Relaxed crystal structures

V3Sn (Cmcm), no spin, relaxed in r2SCAN:
{"group": "Cmcm", "cell": {"a": 5.501, "b": 9.968, "c": 4.469}, "sites": [["V", "4c", 0, 0.162, 0.25], ["V", "8g", 0.2189, 0.9304, 0.25], ["Sn", "4c", 0, 0.6678, 0.25]]}

Mg3Sn (P63/mmc), relaxed in r2SCAN:
{"group": "P6_3/mmc", "cell": {"a": 6.28, "c": 5.194}, "sites": [["Mg", "6h", 0.8342, 0.6684, 0.25], ["Sn", "2c", "1/3", "2/3", 0.25]]}

Ni3Sn (P63/mmc), relaxed in PBEsol:
{"group": "P6_3/mmc", "cell": {"a": 5.231, "c": 4.192}, "sites": [["Ni", "6h", 0.8405, 0.681, 0.25], ["Sn", "2c", "1/3", "2/3", 0.25]]}

RbSn3 (P63/mmc), relaxed in r2SCAN:
{"group": "P6_3/mmc", "cell": {"a": 7.816, "c": 5.553}, "sites": [["Rb", "2c", "1/3", "2/3", 0.25], ["Sn", "6h", 0.8722, 0.7444, 0.25]]}
